Relaxed surfaces of InVRu2 (Fm-3m)

Miller indices refer to the conventional cell with roughly a = 6.2 Å. A slab's termination, or an adsorbate's site, needn't be the most stable one. Unless it was free, the lattice is the bulk crystal's, which may come from another functional.

A (110) slab (7 In, 14 Ru and 7 V atoms), relaxed in r2SCAN:
28
Lattice="4.3748 0 0 0 6.1869 0 0 0 27.6843" pbc="T T F"
In 0 0 6.789
Ru 2.187 1.525 7.414
Ru 2.187 4.662 7.414
V 0 3.093 7.561
V 2.187 0 9.293
Ru 0 1.496 9.395
Ru 0 4.69 9.395
In 2.187 3.093 9.551
In 0 0 11.637
Ru 2.187 1.539 11.684
V 0 3.093 11.661
Ru 2.187 4.648 11.684
V 2.187 0 13.842
Ru 0 1.546 13.842
In 2.187 3.093 13.842
Ru 0 4.641 13.842
In 0 0 16.047
Ru 2.187 1.539 16.001
V 0 3.093 16.023
Ru 2.187 4.648 16.001
In 2.187 3.093 18.133
Ru 0 1.496 18.289
Ru 0 4.69 18.289
V 2.187 0 18.391
V 0 3.093 20.123
Ru 2.187 1.525 20.27
Ru 2.187 4.662 20.27
In 0 0 20.895

A (311) slab (14 In, 28 Ru and 14 V atoms), relaxed in r2SCAN:
56
Lattice="7.5773 0 0 2.5258 8.377 0 0 0 27.6178" pbc="T T F"
In 2.851 8.371 7.096
Ru 8.273 4.469 7.946
Ru 5.419 0.642 8.133
V 2.642 1.476 8.507
V 3.455 5.724 8.484
In 6.24 6.947 8.61
Ru 7.809 2.214 8.651
In 5.233 3.261 8.663
Ru 8.959 6.646 8.711
Ru 2.682 3.694 9.623
Ru 3.909 7.958 9.618
V 6.277 0.49 10.126
V 7.592 4.573 10.103
Ru 3.827 1.127 10.505
Ru 5.027 5.316 10.46
In 1.234 1.886 11.063
In 2.5 6.1 11.079
Ru 6.249 2.701 11.418
Ru 7.504 6.871 11.39
V 3.821 3.391 11.911
V 5.108 7.614 11.902
Ru 8.799 4.193 12.403
Ru 2.533 8.375 12.477
In 6.279 4.968 12.84
In 5.062 0.761 12.889
Ru 2.525 1.52 13.338
Ru 3.779 5.71 13.362
V 7.577 2.285 13.809
V 8.84 6.473 13.809
Ru 5.053 3.049 14.28
Ru 6.324 7.236 14.256
In 2.515 3.809 14.729
In 3.824 7.978 14.777
Ru 7.571 4.571 15.14
Ru 6.356 0.377 15.215
V 3.757 1.179 15.707
V 4.995 5.332 15.716
Ru 1.329 1.868 16.2
Ru 2.599 6.075 16.227
In 7.603 6.846 16.539
In 6.344 2.684 16.555
Ru 3.75 3.442 17.113
Ru 5.076 7.631 17.158
V 1.301 4.079 17.492
V 10.089 8.374 17.514
Ru 4.895 0.875 17.995
Ru 6.194 4.988 17.999
Ru 8.721 6.3 18.907
In 2.344 1.308 18.955
Ru 7.345 2.355 18.967
In 3.863 6 19.008
V 4.935 3.094 19.111
V 6.648 7.223 19.134
Ru 2.159 3.927 19.485
Ru 6.882 0.1 19.671
In 7.252 4.575 20.522

A (100) slab (10 In, 20 Ru and 10 V atoms), relaxed in r2SCAN:
40
Lattice="6.1869 0 0 0 6.1869 0 0 0 30.0271" pbc="T T F"
Ru 1.547 1.547 7.625
Ru 1.547 4.64 7.625
In 5.767 0 8.472
In 3.513 3.093 8.472
V 2.804 0 8.958
V 0.29 3.093 8.958
Ru 1.547 1.547 10.38
Ru 4.64 1.547 10.355
Ru 1.547 4.64 10.38
Ru 4.64 4.64 10.355
In 3.126 0 11.942
V 6.184 0 11.876
V 3.097 3.093 11.876
In 6.155 3.093 11.942
Ru 1.547 1.547 13.455
Ru 4.64 1.547 13.485
Ru 1.547 4.64 13.455
Ru 4.64 4.64 13.485
In 0.016 0 15.014
V 3.08 0 15.014
V 0.014 3.093 15.014
In 3.078 3.093 15.014
Ru 4.64 1.547 16.542
Ru 4.64 4.64 16.542
Ru 1.547 1.547 16.572
Ru 1.547 4.64 16.572
In 3.126 0 18.085
In 6.155 3.093 18.085
V 6.184 0 18.151
V 3.097 3.093 18.151
Ru 1.547 1.547 19.648
Ru 1.547 4.64 19.648
Ru 4.64 1.547 19.673
Ru 4.64 4.64 19.673
V 2.804 0 21.069
V 0.29 3.093 21.069
In 5.767 0 21.555
In 3.513 3.093 21.555
Ru 1.547 1.547 22.402
Ru 1.547 4.64 22.402

A (331) slab (16 In, 32 Ru and 16 V atoms), relaxed in r2SCAN with the first 22 atoms held:
64
Lattice="8.7495 0 0 2.1874 9.5346 0 0 0 25.9149" pbc="T T F"
V 4.375 4.015 11.183
V 8.75 4.015 11.183
Ru 2.187 2.509 11.538
Ru 6.562 2.509 11.538
In 4.375 1.004 11.893
In 8.75 1.004 11.893
Ru 4.375 9.033 12.248
Ru 8.75 9.033 12.248
V 2.187 7.527 12.603
V 6.562 7.527 12.603
Ru 4.375 6.022 12.957
Ru 8.75 6.022 12.957
In 2.187 4.516 13.312
In 6.562 4.516 13.312
Ru 4.375 3.011 13.667
Ru 8.75 3.011 13.667
V 2.187 1.505 14.022
V 6.562 1.505 14.022
Ru 0 0 14.377
Ru 4.375 0 14.377
In 4.375 8.029 14.732
In 8.75 8.029 14.732
In 8.444 0 7.405
In 6.847 9.532 7.427
Ru 2.176 0.951 7.636
Ru 4.338 8.03 8.145
Ru 8.748 7.862 8.158
In 6.561 3.35 8.583
V 2.252 6.601 8.646
In 2.175 3.478 8.728
V 6.537 6.51 8.666
Ru 4.416 4.952 8.916
Ru 8.687 4.959 8.929
Ru 4.414 1.975 9.442
Ru 8.705 1.961 9.43
V 2.196 0.578 9.742
V 6.564 0.567 9.708
Ru 2.187 8.515 10.104
Ru 6.564 8.499 10.113
In 4.378 7.023 10.554
In 8.755 7.017 10.576
Ru 6.558 5.437 10.821
Ru 2.193 5.454 10.814
Ru 2.189 6.445 15.11
Ru 6.56 6.495 15.171
V 4.367 5.095 15.465
V 8.76 5.12 15.455
Ru 2.213 3.587 15.835
Ru 6.54 3.596 15.835
In 8.749 2.013 16.144
In 4.378 1.881 16.352
Ru 2.169 0.46 16.554
Ru 6.588 0.461 16.553
V 6.554 8.445 16.67
V 2.182 8.4 16.824
Ru 4.386 7.003 17.147
Ru 8.741 6.96 17.128
Ru 4.379 4.2 17.676
Ru 8.748 4.199 17.691
V 2.134 2.892 17.911
V 6.618 2.899 17.912
Ru 8.78 0.355 18.244
In 2.197 5.788 18.187
In 6.554 5.804 18.199

A (211) slab (18 In, 36 Ru and 18 V atoms), relaxed in r2SCAN:
72
Lattice="8.7495 0 0 0 10.7159 0 0 0 25.926" pbc="T T F"
In 0.044 0.163 6.995
Ru 0.006 2.738 7.598
Ru 8.739 8.277 7.716
V 8.737 5.632 7.787
In 2.51 7.24 8.141
In 6.214 7.245 8.112
Ru 6.681 9.887 8.594
V 6.78 1.721 8.743
Ru 6.73 4.618 8.661
Ru 2.085 9.875 8.664
V 2.01 1.708 8.807
Ru 2.045 4.627 8.76
In 4.383 3.427 9.217
Ru 4.355 0.768 9.734
Ru 0.013 0.886 9.834
Ru 4.385 6.171 9.788
Ru 8.744 6.386 9.85
V 0.007 8.94 9.843
V 4.358 8.942 9.786
In 8.738 3.604 10.051
Ru 6.446 2.636 10.985
V 2.201 5.412 10.989
V 6.498 5.407 10.951
Ru 2.201 7.984 11.021
Ru 6.542 7.966 11.02
Ru 2.286 2.659 11.053
In 6.544 10.671 11.082
In 2.209 10.674 11.181
Ru 4.392 4.336 12.114
V 4.369 1.83 12.207
In 4.321 7.033 12.328
Ru 4.41 9.709 12.305
In 0.029 7.181 12.406
Ru 8.727 9.844 12.382
V 0.026 1.832 12.451
Ru 0.011 4.515 12.458
Ru 6.585 0.872 13.544
In 6.533 3.535 13.52
Ru 6.551 6.201 13.468
V 6.536 8.884 13.475
Ru 2.152 1.007 13.621
In 2.241 3.683 13.598
V 2.193 8.886 13.719
Ru 2.171 6.38 13.812
In 4.353 0.042 14.745
In 0.018 0.045 14.844
Ru 4.361 2.732 14.905
Ru 0.02 2.75 14.906
V 4.361 5.304 14.937
Ru 0.117 8.08 14.941
Ru 4.276 8.057 14.873
V 0.064 5.309 14.975
In 6.574 7.112 15.875
V 2.204 1.774 16.14
V 6.555 1.775 16.083
Ru 6.568 4.33 16.076
Ru 2.177 4.545 16.138
Ru 6.55 9.83 16.092
Ru 2.207 9.948 16.192
In 2.179 7.289 16.709
V 4.552 9.008 17.119
Ru 4.517 6.089 17.166
V 8.532 8.995 17.183
Ru 4.477 0.841 17.262
Ru 8.631 0.829 17.332
Ru 8.582 6.098 17.265
In 0.348 3.471 17.814
In 4.052 3.476 17.785
V 6.575 5.084 18.139
Ru 6.572 2.439 18.21
Ru 6.556 7.978 18.328
In 6.519 10.553 18.931
